Relaxed structures from a DFT study of these cases:
- an O vacancy with added N near the interface of amorphous HfO2 on amorphous In2O3
- an O vacancy near the interface of amorphous HfO2 on amorphous In2O3

They can include metastable forms and reference structures, such as a clean host or a free molecule. Learned potentials proposed many of the starting structures, and made any amorphous part.

A periodic cell (Hf40In52NO157, charge +1), relaxed in r2SCAN:
250
Lattice="11 0 0 0 11 0 0 0 26.2338" pbc="T T T"
Hf 7.718 8.123 0.253
O 5.776 9.48 0.287
Hf 5.623 5.437 0.362
In 1.833 5.559 0.397
O 9.518 7.136 0.403
In 9.751 0.219 0.531
O 10.796 4.586 0.508
O 3.88 6.378 0.481
O 1.032 0.783 0.588
O 7.668 0.924 0.661
O 2.571 3.613 1.021
O 2.534 9.489 1.192
In 4.254 8.26 1.263
In 5.758 0.335 1.412
O 3.764 1.216 1.579
In 0.651 2.808 1.568
O 6.499 7.152 1.598
O 8.68 9.498 1.557
In 10.875 8.492 1.848
O 9.824 1.812 1.923
In 7.902 2.89 2.002
O 5.46 4.652 2.166
O 1.154 6.775 2.158
In 10.076 5.657 2.356
In 2.158 0.118 2.488
O 6.046 2.071 2.562
In 4.117 3.062 2.699
O 8.208 4.857 2.702
O 0.398 4.283 3.103
O 0.252 10.133 3.247
O 4.212 7.53 3.257
O 5.95 10.261 3.334
O 1.299 1.782 3.409
In 6.518 5.998 3.43
O 9.711 7.548 3.392
In 7.837 9.242 3.404
In 2.381 6.347 3.827
In 10.104 1.014 3.908
O 8.201 2.106 3.993
O 3.277 4.434 4.127
O 2.936 10.451 4.401
In 6.347 1.085 4.535
O 7.129 7.69 4.507
O 4.366 2.059 4.635
In 4.498 9.026 4.747
In 1.289 3.496 4.782
O 8.627 10.583 4.835
In 1.082 9.456 5.134
O 2.419 7.9 5.269
O 10.452 2.369 5.446
O 6.332 5.14 5.366
In 9.078 7.298 5.431
In 8.512 3.418 5.617
O 9.335 5.294 5.589
O 1.251 5.551 5.601
In 4.761 3.803 5.784
In 3.253 0.882 6.088
O 5.284 10.797 6.129
O 6.755 2.458 6.198
O 10.485 8.718 6.306
O 1.038 0.176 6.366
O 1.947 2.661 6.587
O 4.744 8.014 6.593
In 8.846 10.018 6.852
In 2.635 6.69 7.035
In 10.753 5.128 7.111
In 6.073 6.428 7.102
O 7.869 8.002 7.071
O 4.208 5.27 7.231
O 4.304 2.39 7.418
N 2.01 10.528 7.439
In 0.133 1.805 7.47
O 9.592 3.34 7.63
In 6.071 1.428 7.852
In 5.554 9.454 7.933
O 7.34 10.741 8.15
O 10.059 0.127 8.209
O 1.558 5.021 8.193
O 10.15 6.577 8.435
In 2.938 3.558 8.477
O 7.273 5.265 8.597
O 1.793 7.66 8.647
In 0.455 9.244 8.575
O 4.626 0.044 9.004
O 6.042 7.742 9.024
In 8.288 7.255 9.073
O 1.374 2.175 9.318
In 8.685 3.652 9.477
In 2.564 0.404 9.563
O 6.604 2.433 9.613
O 9.577 8.969 9.643
In 0.812 6.066 9.813
In 8.636 10.899 9.98
O 3.98 4.231 10.132
In 5.97 4.526 10.118
O 10.425 4.496 10.196
O 1.324 10.008 10.453
O 9.314 1.869 10.638
In 5.511 0.895 10.866
O 6.59 10.063 10.867
In 0.326 2.885 11.119
In 5.661 8.068 11.121
O 7.918 7.392 11.161
O 3.568 7.485 11.218
O 3.521 1.219 11.304
O 7.746 4.307 11.338
O 0.471 7.211 11.487
O 1.68 4.769 11.584
O 5.711 5.965 11.66
In 9.7 8.329 11.786
In 2.006 8.654 11.872
In 3.656 5.463 11.956
O 9.008 10.334 12.028
O 6.692 1.243 12.496
In 8.241 2.636 12.468
In 7.615 5.965 12.719
O 0.919 1.605 12.766
O 10.197 3.698 12.92
In 0.169 5.535 12.934
In 3.001 2.294 13.049
O 4.453 3.735 13.104
O 5.837 8.658 13.186
In 7.146 10.292 13.174
O 0.199 9.088 13.299
O 9.468 6.844 13.389
In 10.408 10.994 13.396
O 3.131 9.108 13.557
O 9.23 1.594 14.039
O 3.942 6.12 14.143
O 7.182 3.507 14.211
O 1.598 3.933 14.235
O 3.629 1.046 14.598
Hf 0.105 2.68 14.614
O 6.661 6.058 14.564
O 8.749 9.369 14.632
O 0.742 6.44 14.747
Hf 4.527 8.116 14.708
Hf 5.382 4.338 14.804
In 2.225 10.462 14.817
O 6.861 0.373 15.138
Hf 10.422 8.051 15.109
O 0.481 0.572 15.166
Hf 2.411 5.533 15.51
Hf 7.915 2.22 15.641
O 9.663 3.651 15.676
O 1.186 8.849 15.709
O 6.192 8.467 15.835
O 3.58 3.885 15.935
O 3.846 9.776 16.081
Hf 4.907 0.642 16.186
O 5.879 2.62 16.284
O 9.193 6.549 16.256
O 3.338 7.202 16.331
Hf 7.128 6.851 16.446
Hf 8.048 10.073 16.454
O 9.112 0.828 16.598
O 0.873 2.483 16.623
O 5.689 5.374 16.709
O 10.011 9.351 16.871
Hf 9.375 4.762 17.295
Hf 0.072 0.79 17.392
O 1.734 5.09 17.375
Hf 2.259 8.545 17.367
O 8.026 3.248 17.5
O 6.233 10.739 17.477
O 3.64 1.189 17.628
Hf 2.56 3.15 17.64
O 7.814 8.38 17.769
O 1.492 10.433 17.872
Hf 6.223 4.001 18.004
O 0.649 7.508 18.138
O 7.628 5.636 18.256
O 4.384 3.459 18.567
O 10.596 4.473 18.796
Hf 9.888 8.628 18.787
O 8.473 10.383 18.817
O 10.058 1.567 19.042
O 1.48 1.686 18.962
Hf 6.559 9.682 19.109
O 3.148 9.052 19.195
Hf 2.905 0.166 19.354
Hf 1.202 5.842 19.356
O 5.82 7.846 19.369
O 2.113 3.905 19.645
O 3.144 6.266 19.6
O 9.056 7.195 19.91
O 4.946 10.723 19.908
Hf 0.219 2.935 20.118
O 6.127 4.463 20.102
Hf 7.132 6.407 20.21
O 10.488 9.884 20.247
Hf 8.931 0.586 20.422
Hf 4.074 3.678 20.527
Hf 4.015 7.691 20.505
O 7.196 1.791 20.609
O 0.517 7.405 20.67
O 3.658 1.709 20.793
O 7.173 10.225 21.061
O 0.263 4.9 21.203
O 1.917 10.747 21.207
O 8.418 5.132 21.293
O 9.571 2.477 21.35
Hf 5.61 0.77 21.523
O 5.47 6.658 21.5
Hf 0.835 9.094 21.722
Hf 7.435 3.493 21.827
Hf 9.9 6.523 21.824
O 1.076 2.455 21.986
O 3.184 4.712 22.008
O 7.796 7.58 22.016
O 2.789 8.079 22.063
O 5.367 2.846 22.173
O 9.32 0.1 22.372
O 10.014 8.502 22.653
O 4.245 10.916 22.731
Hf 2.463 1.052 22.802
Hf 8.044 9.534 22.881
Hf 1.317 4.423 22.996
O 6.445 4.784 23.22
O 0.666 6.445 23.219
Hf 10.236 1.761 23.258
Hf 6.44 6.814 23.377
O 6.777 0.334 23.507
O 8.249 2.866 23.542
Hf 4.439 4.373 23.63
O 6.142 8.848 23.638
O 0.804 0.561 23.809
O 2.981 2.799 23.819
O 1.148 8.999 23.839
O 9.246 6.234 23.912
O 4.517 6.428 23.931
Hf 2.612 7.306 24.003
O 10.822 3.593 24.063
O 2.472 5.199 24.529
Hf 5.009 10.312 24.53
Hf 10.468 7.812 24.683
O 8.573 8.936 24.797
O 3.116 0.402 24.868
O 9.312 1.122 24.968
O 3.509 8.89 24.991
Hf 7.366 1.768 25.052
In 9.314 4.59 25.189
O 6.873 6.571 25.4
O 4.911 3.869 25.544
Hf 1.748 10.091 25.542
O 5.437 1.121 25.558
O 1.254 7.324 25.647
In 3.493 2.214 25.885
O 7.715 3.624 26.154
O 10.844 9.477 26.189

A periodic cell (Hf40In52NO157, charge +4, net moment 1 μB), relaxed in r2SCAN:
250
Lattice="11 0 0 0 11 0 0 0 26.2338" pbc="T T T"
O 7.8 3.748 0.084
O 9.616 7.017 0.188
Hf 7.833 8.021 0.271
O 5.885 9.432 0.299
In 1.887 5.398 0.381
In 9.764 0.115 0.531
O 1.132 0.783 0.503
O 0.055 4.36 0.469
Hf 5.783 5.333 0.475
O 3.962 6.245 0.601
O 7.757 0.959 0.712
In 4.196 8.285 0.869
O 2.723 3.504 1.148
O 2.436 9.408 1.129
In 0.478 8.244 1.428
In 5.902 0.297 1.456
In 0.755 2.654 1.533
O 8.733 9.416 1.503
O 6.953 6.809 1.647
O 3.882 1.065 1.663
O 9.959 1.64 1.953
In 8.124 2.802 2.075
O 1.224 6.486 2.315
O 5.485 4.701 2.354
O 6.163 2.137 2.555
In 4.2 3.024 2.732
In 2.398 10.893 2.676
O 4.376 7.814 2.974
O 0.507 9.785 3.006
O 0.266 3.827 3.243
O 8.447 4.565 3.355
In 8.194 9.307 3.427
O 6.32 10.378 3.409
O 1.417 1.538 3.503
In 6.777 5.935 3.524
In 2.99 6.374 3.493
In 10.433 5.593 3.574
In 10.377 0.932 3.921
O 9.809 7.538 3.874
O 8.381 1.761 4.036
O 3.224 4.434 4.206
In 6.397 1.246 4.515
O 7.07 7.905 4.457
O 3.452 10.489 4.522
In 5.007 9.044 4.554
O 4.439 2.171 4.683
In 0.427 8.672 4.756
O 9.423 10.256 4.847
In 1.418 3.325 4.891
O 2.189 7.529 5.031
In 8.731 3.406 5.378
O 5.873 5.666 5.365
O 10.552 2.262 5.57
O 0.707 5.287 5.611
In 4.872 3.925 5.826
In 8.636 7.418 5.81
O 8.986 5.434 5.859
O 6.833 2.876 5.992
In 3.608 0.91 6.228
N 1.78 10.155 6.159
O 5.792 0.144 6.335
O 4.74 8.384 6.506
O 10.425 8.368 6.57
O 2.04 2.341 6.678
In 2.223 6.398 6.799
O 2.251 9.357 6.853
In 9.166 10.204 6.958
In 5.6 6.674 7.226
O 3.961 5.304 7.314
O 7.692 8.618 7.264
In 10.457 5.261 7.356
O 4.592 2.545 7.472
In 0.082 1.847 7.606
In 6.567 1.671 7.711
O 9.586 3.39 7.709
O 0.091 10.772 7.743
O 8.506 0.828 8.019
In 5.331 9.783 7.999
O 3.615 0.008 8.229
O 1.415 4.783 8.188
In 2.97 3.432 8.464
O 7.017 5.731 8.487
O 1.733 7.43 8.544
O 9.976 6.766 8.722
In 0.184 8.783 8.701
In 8.015 7.558 9.122
O 5.704 8.085 9.161
O 6.236 0.148 9.433
O 1.342 2.116 9.417
O 6.784 2.849 9.45
In 8.754 3.657 9.595
O 9.301 9.279 9.646
In 2.328 0.295 9.805
In 1.008 5.942 9.903
In 5.975 4.748 9.991
In 8.321 0.182 10.116
O 4.178 3.708 10.225
O 10.462 4.529 10.282
O 1.196 9.735 10.412
In 5.305 1.707 10.684
O 9.351 1.93 10.761
In 0.319 2.866 11.211
O 3.256 7.241 11.246
O 7.65 7.584 11.202
In 5.263 7.967 11.177
O 3.486 1.052 11.383
O 7.716 4.437 11.361
O 0.272 7.169 11.423
O 1.679 4.705 11.6
O 5.558 5.938 11.647
In 9.539 8.382 11.767
In 1.81 8.531 12.005
O 6.766 1.167 12.05
In 3.608 5.278 12.111
O 8.723 10.326 12.066
In 8.185 2.724 12.519
In 7.5 6.063 12.714
O 0.879 1.556 12.804
In 0.01 5.556 12.887
O 10.154 3.698 12.963
O 5.646 8.834 13.023
In 2.913 2.205 13.137
O 4.443 3.579 13.132
O 0.07 9.078 13.267
In 6.972 10.399 13.288
O 9.344 6.894 13.365
O 3.028 9.046 13.577
In 10.154 10.9 13.562
O 9.145 1.617 14.052
O 7.09 3.427 14.22
O 1.577 3.874 14.234
O 3.896 6.052 14.156
O 6.574 6.026 14.544
O 3.588 0.969 14.636
Hf 0.058 2.652 14.641
O 8.732 9.431 14.634
O 0.677 6.411 14.682
Hf 4.425 8.107 14.765
In 2.143 10.435 14.849
Hf 5.326 4.298 14.863
O 6.793 0.41 15.116
Hf 10.356 8.01 15.138
O 0.398 0.545 15.187
Hf 2.33 5.487 15.512
Hf 7.886 2.235 15.71
O 9.606 3.633 15.705
O 6.188 8.472 15.68
O 1.125 8.804 15.701
O 3.534 3.866 15.945
O 3.797 9.732 16.095
Hf 4.852 0.641 16.24
O 9.127 6.528 16.223
O 5.843 2.609 16.331
O 3.281 7.186 16.298
Hf 7.082 6.849 16.44
Hf 8.013 10.059 16.486
O 9.072 0.81 16.609
O 0.843 2.472 16.626
O 5.655 5.365 16.714
O 9.94 9.269 16.872
Hf 9.332 4.763 17.333
Hf 0.041 0.806 17.435
O 1.679 5.076 17.369
Hf 2.215 8.536 17.387
O 6.21 10.726 17.462
O 3.583 1.188 17.642
O 7.994 3.246 17.554
Hf 2.52 3.142 17.683
O 7.698 8.376 17.731
O 1.452 10.421 17.855
Hf 6.189 4.009 18.047
O 0.624 7.489 18.132
O 7.594 5.651 18.248
O 4.348 3.457 18.578
O 10.563 4.478 18.819
Hf 9.9 8.627 18.828
O 8.462 10.351 18.824
O 1.438 1.677 18.976
O 10.014 1.591 19.05
Hf 6.532 9.683 19.128
O 3.106 9.047 19.204
Hf 2.866 0.155 19.384
Hf 1.178 5.835 19.377
O 5.783 7.862 19.381
O 3.126 6.249 19.585
O 2.081 3.902 19.657
O 9.022 7.212 19.896
O 4.923 10.76 19.868
Hf 0.187 2.943 20.149
O 6.087 4.484 20.105
Hf 7.103 6.418 20.226
O 10.512 9.911 20.235
Hf 8.909 0.596 20.441
Hf 3.994 7.669 20.51
O 7.193 1.818 20.605
Hf 4.059 3.704 20.551
O 0.491 7.408 20.655
O 3.631 1.719 20.804
O 7.151 10.258 21.063
O 0.253 4.91 21.221
O 1.923 10.754 21.226
O 8.399 5.127 21.258
O 9.563 2.479 21.375
Hf 5.592 0.801 21.483
O 5.449 6.658 21.502
Hf 0.84 9.092 21.717
Hf 9.864 6.51 21.825
Hf 7.423 3.504 21.858
O 1.076 2.467 22.009
O 3.174 4.716 22.032
O 7.782 7.576 22.002
O 2.773 8.067 22.061
O 5.348 2.856 22.165
O 9.329 0.107 22.379
O 10.013 8.51 22.615
O 4.285 10.918 22.711
Hf 2.507 1.093 22.793
Hf 8.045 9.539 22.885
Hf 1.301 4.422 23.018
O 6.428 4.795 23.225
Hf 10.23 1.789 23.288
O 0.673 6.462 23.259
Hf 6.424 6.825 23.385
O 8.218 2.83 23.548
O 6.817 0.336 23.577
O 6.136 8.863 23.586
Hf 4.432 4.387 23.674
O 0.852 0.576 23.831
O 1.181 8.993 23.828
O 2.991 2.811 23.869
O 9.224 6.219 23.864
O 4.482 6.456 23.899
O 10.766 3.642 24.036
Hf 2.609 7.312 23.999
O 2.489 5.202 24.545
Hf 5.097 10.351 24.502
Hf 10.47 7.817 24.614
O 3.223 0.422 24.825
O 8.574 8.893 24.764
O 9.342 1.131 25.002
O 3.545 8.886 25.023
Hf 7.415 1.808 25.096
In 9.475 4.768 25.403
O 6.737 6.628 25.416
Hf 1.722 10.252 25.444
O 5.516 1.103 25.63
O 5.002 3.833 25.57
O 1.281 7.285 25.762
In 3.599 2.16 25.943
O 10.854 9.47 26.054

A periodic cell (Hf40In52NO157, charge +3, net moment 2 μB), relaxed in r2SCAN:
250
Lattice="11 0 0 0 11 0 0 0 26.2338" pbc="T T T"
O 10.835 9.463 0
In 1.887 5.521 0.301
O 9.496 7.017 0.301
Hf 7.759 8.104 0.262
O 5.794 9.524 0.263
Hf 5.644 5.461 0.444
In 9.719 0.181 0.535
O 10.876 4.559 0.48
O 3.908 6.409 0.499
O 1.05 0.836 0.603
O 7.708 0.997 0.688
O 2.616 3.631 0.99
In 4.113 8.412 0.969
O 2.282 9.472 1.259
In 5.829 0.357 1.424
O 3.839 1.135 1.515
In 0.679 2.837 1.608
O 6.689 7.072 1.648
O 8.624 9.51 1.552
In 0.308 8.56 1.889
O 9.911 1.709 1.989
In 7.976 2.856 1.993
O 1.325 6.664 2.096
In 10.149 5.719 2.201
O 5.353 4.719 2.275
In 2.19 0.231 2.494
O 6.054 2.133 2.553
In 3.991 3.063 2.742
O 8.336 4.802 2.661
O 4.311 7.902 3.022
O 0.118 4.18 3.176
O 1.927 2.16 3.305
O 10.017 7.574 3.31
In 6.738 5.907 3.416
In 7.874 9.124 3.396
O 0.389 10.243 3.415
O 6.065 10.319 3.379
In 2.82 6.537 3.52
In 9.961 0.832 3.911
O 8.242 2.104 4.011
O 3.233 4.666 4.3
O 2.986 10.58 4.428
In 6.359 1.193 4.514
O 7.542 7.506 4.536
In 4.619 9.233 4.641
O 4.439 2.238 4.653
In 1.246 3.652 4.792
O 8.585 10.483 4.849
O 2.536 7.847 5.178
O 6.45 5.15 5.313
In 1.314 9.569 5.335
O 10.631 2.084 5.378
In 9.539 7.147 5.372
In 8.686 3.338 5.641
In 4.891 3.92 5.823
O 0.897 5.561 5.82
In 3.29 1.101 6.035
O 5.244 0.009 6.145
O 9.211 5.267 6.083
O 6.832 2.526 6.196
O 5.173 8.212 6.331
O 10.665 8.751 6.338
O 1.885 2.779 6.631
In 2.639 6.372 6.702
In 8.742 9.895 6.82
In 6.353 6.563 6.898
O 1.759 10.936 7.004
O 8.185 7.847 7.105
O 4.424 5.464 7.192
In 0.245 1.541 7.394
O 4.327 2.538 7.398
In 10.739 4.982 7.529
O 9.65 3.043 7.599
In 6.063 1.429 7.747
In 5.445 9.478 7.973
O 2.231 8.101 8.109
O 7.296 10.705 8.143
O 10.09 10.907 8.116
O 1.81 5.224 8.344
N 3.206 8.782 8.544
In 2.895 3.467 8.563
O 7.407 5.261 8.585
O 10.522 6.853 8.646
In 0.11 8.992 8.581
O 4.548 0.191 8.91
O 6.102 7.752 8.978
In 8.316 7.191 9.155
O 1.417 2 9.321
In 8.615 3.459 9.392
O 6.609 2.436 9.516
In 2.548 0.22 9.612
O 10.528 4.333 9.764
O 9.391 8.966 9.809
In 5.971 4.592 10.002
In 8.466 10.843 10.045
In 0.946 5.928 10.058
O 4.021 4.056 10.196
O 1.269 9.742 10.235
O 9.276 1.78 10.618
In 5.447 0.98 10.766
O 6.424 10.077 10.813
In 0.27 2.797 11.09
O 3.364 7.338 11.124
In 5.584 8.008 11.068
O 7.847 7.318 11.216
O 3.473 0.99 11.346
O 7.75 4.291 11.251
O 1.626 4.649 11.624
O 5.65 5.929 11.617
O 0.369 7.134 11.577
In 9.574 8.292 11.921
In 1.893 8.587 11.935
In 3.637 5.371 11.989
O 8.814 10.299 12.126
O 6.587 1.296 12.423
In 8.181 2.634 12.433
In 7.555 5.873 12.744
O 0.963 1.674 12.781
O 10.14 3.677 12.773
In 3.007 2.197 12.993
O 4.382 3.684 13.13
In 0.114 5.485 13.087
O 5.734 8.618 13.12
In 6.905 10.331 13.127
O 0.137 9.084 13.289
O 9.399 6.777 13.468
O 3.081 9.082 13.533
In 10.083 10.823 13.698
O 9.178 1.641 14.013
O 3.896 6.099 14.134
O 7.141 3.537 14.167
O 1.43 4.062 14.294
O 3.599 1.02 14.591
Hf 0.076 2.646 14.584
O 6.585 6.061 14.567
Hf 4.481 8.1 14.719
O 8.758 9.339 14.683
Hf 5.324 4.327 14.826
O 0.732 6.511 14.803
In 2.174 10.464 14.774
O 6.819 0.359 15.092
O 0.425 0.561 15.155
Hf 10.4 8.018 15.219
Hf 2.378 5.54 15.543
Hf 7.873 2.245 15.619
O 9.622 3.664 15.628
O 1.152 8.896 15.72
O 6.17 8.479 15.789
O 3.521 3.871 15.92
O 3.805 9.775 16.059
Hf 4.861 0.639 16.19
O 5.842 2.627 16.249
O 9.16 6.554 16.281
O 3.317 7.218 16.33
Hf 7.086 6.859 16.451
Hf 7.998 10.08 16.482
O 9.072 0.837 16.551
O 0.846 2.464 16.59
O 5.643 5.373 16.715
O 9.988 9.388 16.913
Hf 9.344 4.75 17.283
Hf 0.033 0.79 17.401
O 1.705 5.087 17.389
Hf 2.247 8.58 17.367
O 7.989 3.247 17.476
O 6.202 10.752 17.468
O 3.603 1.191 17.624
Hf 2.519 3.143 17.647
O 7.766 8.392 17.753
O 1.459 10.447 17.895
Hf 6.195 4.008 18.013
O 0.627 7.517 18.094
O 7.598 5.637 18.247
O 4.352 3.459 18.555
O 10.565 4.481 18.783
Hf 9.897 8.647 18.819
O 8.442 10.402 18.81
O 10.019 1.597 19.021
O 1.444 1.705 18.954
Hf 6.53 9.706 19.123
O 3.13 9.083 19.196
Hf 1.177 5.859 19.34
Hf 2.876 0.187 19.372
O 5.784 7.874 19.36
O 2.086 3.92 19.645
O 3.111 6.294 19.585
O 9.007 7.232 19.903
O 4.929 10.765 19.901
Hf 0.19 2.957 20.111
O 6.09 4.489 20.091
Hf 7.097 6.432 20.203
O 10.47 9.937 20.246
Hf 8.911 0.612 20.422
Hf 4.053 3.703 20.521
Hf 3.986 7.71 20.501
O 7.182 1.829 20.597
O 0.465 7.46 20.615
O 3.628 1.735 20.807
O 7.164 10.262 21.061
O 0.242 4.939 21.183
O 1.888 10.787 21.222
O 9.562 2.498 21.343
O 8.395 5.158 21.264
Hf 5.605 0.809 21.514
O 5.445 6.688 21.487
Hf 0.807 9.126 21.712
Hf 7.415 3.529 21.823
Hf 9.864 6.557 21.804
O 1.058 2.483 21.993
O 3.172 4.744 21.991
O 7.771 7.61 22.012
O 2.752 8.131 22.052
O 5.355 2.88 22.162
O 9.326 0.132 22.376
O 9.998 8.53 22.637
O 4.241 10.943 22.721
Hf 2.479 1.105 22.796
Hf 8.044 9.561 22.883
Hf 1.301 4.464 22.961
O 6.433 4.831 23.207
O 0.667 6.499 23.186
Hf 10.231 1.806 23.258
Hf 6.404 6.863 23.375
O 6.778 0.374 23.5
O 8.254 2.891 23.524
Hf 4.431 4.428 23.626
O 6.134 8.9 23.63
O 3.005 2.835 23.817
O 1.123 9.057 23.842
O 0.827 0.617 23.867
O 9.236 6.26 23.871
O 4.468 6.504 23.883
O 10.808 3.649 24.041
Hf 2.579 7.358 23.983
O 2.476 5.239 24.482
Hf 5.05 10.394 24.513
Hf 10.456 7.822 24.677
O 8.589 8.96 24.797
O 3.158 0.447 24.865
O 9.328 1.142 24.976
Hf 7.402 1.83 25.048
O 3.463 8.946 25.085
In 9.337 4.671 25.207
O 6.777 6.634 25.399
O 5.494 1.176 25.546
O 4.938 3.94 25.544
Hf 1.669 10.24 25.474
O 1.234 7.31 25.634
In 3.57 2.25 25.882
O 7.758 3.665 26.158

A periodic cell (Hf40In52NO157, charge +3, net moment 2 μB), relaxed in r2SCAN:
250
Lattice="11 0 0 0 11 0 0 0 26.2338" pbc="T T T"
Hf 7.717 8.124 0.237
Hf 5.659 5.43 0.344
In 1.846 5.541 0.35
O 5.768 9.464 0.302
O 9.535 7.149 0.399
In 9.737 0.232 0.508
O 10.805 4.572 0.503
O 3.898 6.34 0.472
O 1.026 0.813 0.583
O 7.671 0.917 0.633
O 2.592 3.607 1.027
In 4.147 8.275 1.14
O 2.413 9.48 1.201
In 5.761 0.324 1.396
O 3.765 1.201 1.591
In 0.662 2.819 1.565
O 6.576 7.106 1.593
O 8.679 9.501 1.552
In 10.904 8.475 1.76
O 9.828 1.825 1.904
In 7.915 2.912 1.968
O 1.178 6.757 2.109
O 5.513 4.635 2.161
In 10.128 5.658 2.323
In 2.13 0.135 2.459
O 6.09 2.049 2.529
In 4.157 3.074 2.655
O 8.292 4.838 2.759
O 0.471 4.306 3.126
O 4.151 7.564 3.153
O 0.214 10.137 3.222
O 1.277 1.766 3.426
In 6.597 5.981 3.391
O 9.823 7.543 3.394
In 7.792 9.257 3.362
O 5.894 10.266 3.37
In 2.382 6.255 3.751
In 10.077 1.009 3.867
O 8.241 2.166 3.974
O 3.294 4.402 4.152
In 6.442 1.106 4.514
O 7.156 7.698 4.48
O 2.826 10.445 4.489
O 4.483 2.128 4.57
In 4.469 9.001 4.65
In 1.265 3.438 4.824
O 8.526 10.626 4.809
In 1.01 9.255 4.963
O 2.411 7.795 5.211
O 6.417 5.205 5.347
In 9.073 7.275 5.372
O 10.443 2.245 5.496
In 8.553 3.446 5.606
In 4.854 3.888 5.749
O 9.373 5.308 5.693
O 1.247 5.444 5.664
In 3.42 0.982 5.933
O 6.792 2.516 6.182
O 10.437 8.728 6.228
O 5.325 10.947 6.189
O 1.87 2.302 6.545
O 4.781 8.155 6.534
In 8.762 10.014 6.812
In 2.645 6.585 6.985
In 6.109 6.551 7.039
O 7.904 7.974 7.069
O 1.482 10.131 7.081
In 10.749 5.155 7.239
O 4.311 5.356 7.197
O 4.317 2.502 7.338
In 0.062 1.764 7.538
N 2.577 10.543 7.512
O 9.6 3.333 7.638
In 6.076 1.495 7.823
In 5.482 9.55 7.972
O 10.138 0.001 8.093
O 1.623 4.913 8.202
O 7.334 10.787 8.164
O 10.248 6.733 8.512
In 2.949 3.423 8.558
O 7.307 5.32 8.587
O 1.848 7.609 8.576
In 0.21 8.868 8.616
O 6.007 7.815 9.008
O 4.609 0.184 9.069
In 8.243 7.251 9.108
O 1.413 2.029 9.336
In 8.669 3.645 9.484
O 6.607 2.5 9.581
O 9.423 9.001 9.69
In 2.596 0.333 9.864
In 0.986 5.987 9.874
O 10.511 4.424 10.047
In 8.543 10.908 10.031
In 5.968 4.595 10.076
O 3.991 4.189 10.153
O 1.293 9.851 10.324
O 9.299 1.856 10.599
In 5.53 1.008 10.889
O 6.532 10.116 10.873
In 0.301 2.846 11.14
In 5.61 8.092 11.12
O 7.866 7.4 11.186
O 3.503 7.459 11.199
O 7.755 4.343 11.321
O 0.397 7.193 11.44
O 3.554 1.225 11.457
O 1.687 4.782 11.598
O 5.691 5.987 11.635
In 9.639 8.327 11.837
In 1.939 8.603 11.919
In 3.672 5.457 12.002
O 8.959 10.337 12.061
O 6.718 1.292 12.502
In 8.248 2.685 12.483
In 7.575 5.975 12.741
O 0.929 1.614 12.772
O 10.193 3.708 12.877
In 0.15 5.544 12.953
O 4.472 3.745 13.117
In 2.965 2.358 13.154
O 5.817 8.662 13.173
In 7.081 10.319 13.177
O 0.187 9.062 13.281
O 9.442 6.834 13.41
O 3.128 9.112 13.539
In 10.258 10.894 13.58
O 9.226 1.63 14.043
O 3.922 6.137 14.139
O 7.196 3.543 14.222
O 1.587 3.944 14.225
O 3.616 1.058 14.634
Hf 0.098 2.667 14.612
O 6.617 6.083 14.573
O 8.794 9.413 14.626
Hf 4.525 8.129 14.724
Hf 5.386 4.341 14.831
O 0.737 6.435 14.755
In 2.224 10.468 14.802
O 6.858 0.373 15.131
O 0.476 0.571 15.174
Hf 10.423 8.024 15.151
Hf 2.414 5.54 15.523
Hf 7.913 2.23 15.649
O 9.667 3.662 15.665
O 1.184 8.855 15.695
O 6.223 8.493 15.812
O 3.572 3.885 15.923
O 3.849 9.774 16.07
Hf 4.904 0.648 16.202
O 5.879 2.626 16.28
O 9.175 6.553 16.254
O 3.345 7.208 16.334
Hf 7.116 6.86 16.466
Hf 8.038 10.075 16.473
O 9.115 0.827 16.585
O 0.879 2.485 16.605
O 5.684 5.375 16.725
O 9.998 9.329 16.873
Hf 9.373 4.763 17.294
Hf 0.075 0.804 17.404
O 1.737 5.09 17.376
Hf 2.255 8.554 17.365
O 8.03 3.248 17.5
O 6.237 10.748 17.483
O 3.639 1.192 17.638
Hf 2.557 3.149 17.646
O 7.8 8.381 17.777
O 1.487 10.437 17.866
Hf 6.228 4.001 18.019
O 0.647 7.505 18.112
O 7.63 5.635 18.259
O 4.382 3.465 18.561
O 10.597 4.478 18.788
Hf 9.897 8.63 18.799
O 8.473 10.386 18.809
O 10.047 1.582 19.036
O 1.47 1.692 18.952
Hf 6.555 9.686 19.119
O 3.137 9.058 19.19
Hf 1.204 5.845 19.346
Hf 2.9 0.169 19.358
O 5.811 7.851 19.361
O 2.109 3.906 19.643
O 3.143 6.266 19.592
O 9.049 7.202 19.908
O 4.939 10.726 19.907
Hf 0.21 2.944 20.114
O 6.123 4.469 20.103
Hf 7.127 6.415 20.206
O 10.49 9.903 20.241
Hf 8.925 0.596 20.417
Hf 4.071 3.688 20.523
Hf 4.01 7.695 20.494
O 7.19 1.802 20.603
O 0.508 7.419 20.64
O 3.654 1.716 20.793
O 7.172 10.239 21.059
O 0.258 4.909 21.194
O 1.913 10.759 21.205
O 9.564 2.487 21.348
O 8.414 5.141 21.286
Hf 5.606 0.784 21.514
O 5.463 6.664 21.491
Hf 0.834 9.101 21.706
Hf 7.432 3.505 21.823
Hf 9.898 6.528 21.808
O 1.071 2.459 21.981
O 3.183 4.723 22.001
O 7.79 7.592 22.009
O 2.788 8.092 22.055
O 5.364 2.856 22.171
O 9.321 0.109 22.369
O 10.015 8.509 22.637
O 4.244 10.92 22.727
Hf 2.466 1.065 22.79
Hf 8.048 9.54 22.872
Hf 1.318 4.431 22.978
Hf 10.24 1.772 23.248
O 6.441 4.798 23.216
O 0.677 6.462 23.197
Hf 6.425 6.83 23.359
O 6.774 0.354 23.507
O 8.256 2.899 23.547
Hf 4.439 4.383 23.621
O 6.14 8.864 23.637
O 0.812 0.57 23.821
O 2.983 2.807 23.812
O 1.153 9.011 23.822
O 9.26 6.236 23.903
O 4.505 6.445 23.921
Hf 2.604 7.315 23.985
O 10.835 3.599 24.058
O 2.471 5.207 24.514
Hf 5.011 10.327 24.517
Hf 10.466 7.815 24.658
O 8.574 8.935 24.782
O 3.124 0.41 24.861
O 9.311 1.152 24.956
Hf 7.36 1.78 25.034
O 3.497 8.893 25.041
In 9.314 4.579 25.161
O 6.869 6.588 25.38
O 4.92 3.865 25.534
Hf 1.716 10.132 25.497
O 5.435 1.12 25.564
O 1.243 7.325 25.637
In 3.5 2.219 25.872
O 10.822 9.507 26.146
O 7.7 3.661 26.156
